Relaxed structures: P63/mmc Ru(0001) on R-3m Sr2NI(10-14)

12 cells of Ru(0001) on 2 of Sr2NI(10-14), with [1-210] along [1-210]; the film is strained by −1.1% and −3.8% in the plane and +1.3% along its normal. The learned potential PET-MAD placed the film on the substrate, for up to three pairs of terminations. DFT then relaxed up to 6 Å on each side of the interface, with the rest of the substrate held and the rest of the film rigid, and the same atoms of each slab alone.

The interface (I14N14Ru72Sr28), relaxed in r2SCAN+rVV10:
128
Lattice="8.0054 0 0 0 8.9908 0 0 0 46.08" pbc="T T F"
I 4 2.681 7.115
I 8.002 2.681 7.115
Sr 2.003 5.628 7.288
Sr 6.006 5.628 7.288
N 4 7.154 7.753
N 8.003 7.154 7.753
Sr 1.998 8.935 7.816
Sr 6.001 8.935 7.816
Sr 3.999 7.328 10.22
Sr 8.002 7.328 10.22
I 2.001 4.502 10.407
I 6.004 4.502 10.407
N 1.999 0.099 10.453
N 6.002 0.099 10.453
Sr 0.001 1.787 10.704
Sr 4.004 1.787 10.704
Sr 2.001 0.141 13.089
Sr 6.004 0.141 13.089
N 0 1.863 13.404
N 4.003 1.863 13.404
I 0 6.358 13.404
I 4.003 6.358 13.404
Sr 2.001 3.584 13.72
Sr 6.004 3.584 13.72
Sr 0 1.923 16.062
Sr 4.003 1.923 16.062
N 2.001 3.645 16.378
N 6.004 3.645 16.378
I 2.001 8.14 16.378
I 6.004 8.14 16.378
Sr 0 5.366 16.693
Sr 4.003 5.366 16.693
Sr 2.001 3.705 19.035
Sr 6.004 3.705 19.035
I 0 0.931 19.351
I 4.003 0.931 19.351
N 0 5.427 19.351
N 4.003 5.427 19.351
Sr 2.001 7.148 19.666
Sr 6.004 7.148 19.666
Sr 0 5.502 22.05
Sr 4.003 5.519 22.033
I 1.991 2.751 22.313
I 6.015 2.751 22.314
N 1.956 7.228 22.292
N 6.05 7.228 22.292
Sr 4.003 8.928 22.499
Sr 0 8.873 22.615
N 4.002 0.143 24.889
Sr 2.131 7.343 25.148
Sr 5.875 7.344 25.15
I 0 4.601 25.389
I 4.003 4.653 25.431
N 0.003 0.066 25.472
Sr 2.187 1.823 25.471
Sr 5.819 1.821 25.473
Ru 0.004 0.013 27.295
Ru 0.009 4.469 28.25
Ru 2.66 4.454 28.304
Ru 5.364 4.454 28.305
Ru 4.012 6.734 28.314
Ru 1.303 6.788 28.328
Ru 6.721 6.788 28.328
Ru 2.66 8.966 28.283
Ru 5.365 8.966 28.285
Ru 1.311 2.135 28.366
Ru 6.712 2.137 28.366
Ru 4.011 2.195 28.35
Ru 2.681 1.487 30.432
Ru 5.343 1.487 30.431
Ru 1.345 3.739 30.369
Ru 4.012 3.735 30.387
Ru 6.679 3.739 30.369
Ru 0.009 5.989 30.419
Ru 2.674 5.98 30.403
Ru 5.35 5.98 30.403
Ru 1.328 8.246 30.407
Ru 4.012 8.215 30.371
Ru 6.695 8.245 30.408
Ru 0.009 1.466 30.481
Ru 2.678 4.478 32.549
Ru 5.346 4.478 32.549
Ru 4.012 6.728 32.55
Ru 1.343 2.239 32.568
Ru 4.012 2.235 32.566
Ru 6.681 2.239 32.568
Ru 0.009 4.475 32.554
Ru 1.346 6.729 32.562
Ru 6.678 6.729 32.563
Ru 0.009 8.966 32.554
Ru 2.679 8.967 32.559
Ru 5.345 8.967 32.559
Ru 0.009 1.482 34.741
Ru 2.678 1.482 34.741
Ru 5.346 1.482 34.741
Ru 1.344 3.729 34.741
Ru 4.012 3.729 34.741
Ru 6.681 3.729 34.741
Ru 0.009 5.977 34.741
Ru 2.678 5.977 34.741
Ru 5.346 5.977 34.741
Ru 1.344 8.225 34.741
Ru 4.012 8.225 34.741
Ru 6.681 8.225 34.741
Ru 1.343 2.217 36.908
Ru 4.012 2.217 36.908
Ru 6.68 2.217 36.908
Ru 0.009 4.465 36.908
Ru 2.678 4.465 36.908
Ru 5.346 4.465 36.908
Ru 1.343 6.713 36.908
Ru 4.012 6.713 36.908
Ru 6.68 6.713 36.908
Ru 0.009 8.96 36.908
Ru 2.678 8.96 36.908
Ru 5.346 8.96 36.908
Ru 0.01 1.486 38.996
Ru 2.679 1.486 38.996
Ru 5.347 1.486 38.996
Ru 1.344 3.733 38.996
Ru 4.013 3.733 38.996
Ru 6.681 3.733 38.996
Ru 0.01 5.981 38.996
Ru 2.679 5.981 38.996
Ru 5.347 5.981 38.996
Ru 1.344 8.229 38.996
Ru 4.013 8.229 38.996
Ru 6.681 8.229 38.996

The strained slab of P63/mmc Ru(0001) alone (Ru72), relaxed in r2SCAN+rVV10:
72
Lattice="8.0054 0 0 0 8.9908 0 0 0 24" pbc="T T F"
Ru 0.011 0.005 6.639
Ru 2.679 0.005 6.639
Ru 5.348 0.005 6.639
Ru 1.345 2.252 6.639
Ru 4.013 2.252 6.639
Ru 6.682 2.252 6.639
Ru 0.011 4.5 6.639
Ru 2.679 4.5 6.639
Ru 5.348 4.5 6.639
Ru 1.345 6.748 6.639
Ru 4.013 6.748 6.639
Ru 6.682 6.748 6.639
Ru 0.011 1.516 8.737
Ru 2.679 1.516 8.737
Ru 5.348 1.516 8.737
Ru 1.345 3.764 8.737
Ru 4.013 3.764 8.737
Ru 6.682 3.764 8.737
Ru 0.011 6.011 8.737
Ru 2.679 6.011 8.737
Ru 5.348 6.011 8.737
Ru 1.345 8.259 8.737
Ru 4.013 8.259 8.737
Ru 6.682 8.259 8.737
Ru 0.011 0.009 10.887
Ru 2.679 0.009 10.887
Ru 5.348 0.009 10.887
Ru 1.345 2.257 10.887
Ru 4.013 2.257 10.887
Ru 6.682 2.257 10.887
Ru 0.011 4.504 10.887
Ru 2.679 4.504 10.887
Ru 5.348 4.504 10.887
Ru 1.345 6.752 10.887
Ru 4.013 6.752 10.887
Ru 6.682 6.752 10.887
Ru 0.011 1.505 13.072
Ru 2.679 1.505 13.072
Ru 5.348 1.505 13.072
Ru 1.345 3.753 13.072
Ru 4.013 3.753 13.072
Ru 6.682 3.753 13.072
Ru 0.011 6.001 13.072
Ru 2.679 6.001 13.072
Ru 5.348 6.001 13.072
Ru 1.345 8.248 13.072
Ru 4.013 8.248 13.072
Ru 6.682 8.248 13.072
Ru 1.345 2.241 15.24
Ru 4.013 2.241 15.24
Ru 6.681 2.241 15.24
Ru 0.01 4.489 15.24
Ru 2.679 4.489 15.24
Ru 5.347 4.489 15.24
Ru 1.345 6.736 15.24
Ru 4.013 6.736 15.24
Ru 6.681 6.736 15.24
Ru 0.01 8.984 15.24
Ru 2.679 8.984 15.24
Ru 5.347 8.984 15.24
Ru 0.011 1.509 17.327
Ru 2.68 1.509 17.327
Ru 5.348 1.509 17.327
Ru 1.345 3.757 17.327
Ru 4.014 3.757 17.327
Ru 6.682 3.757 17.327
Ru 0.011 6.004 17.327
Ru 2.68 6.004 17.327
Ru 5.348 6.004 17.327
Ru 1.345 8.252 17.327
Ru 4.014 8.252 17.327
Ru 6.682 8.252 17.327
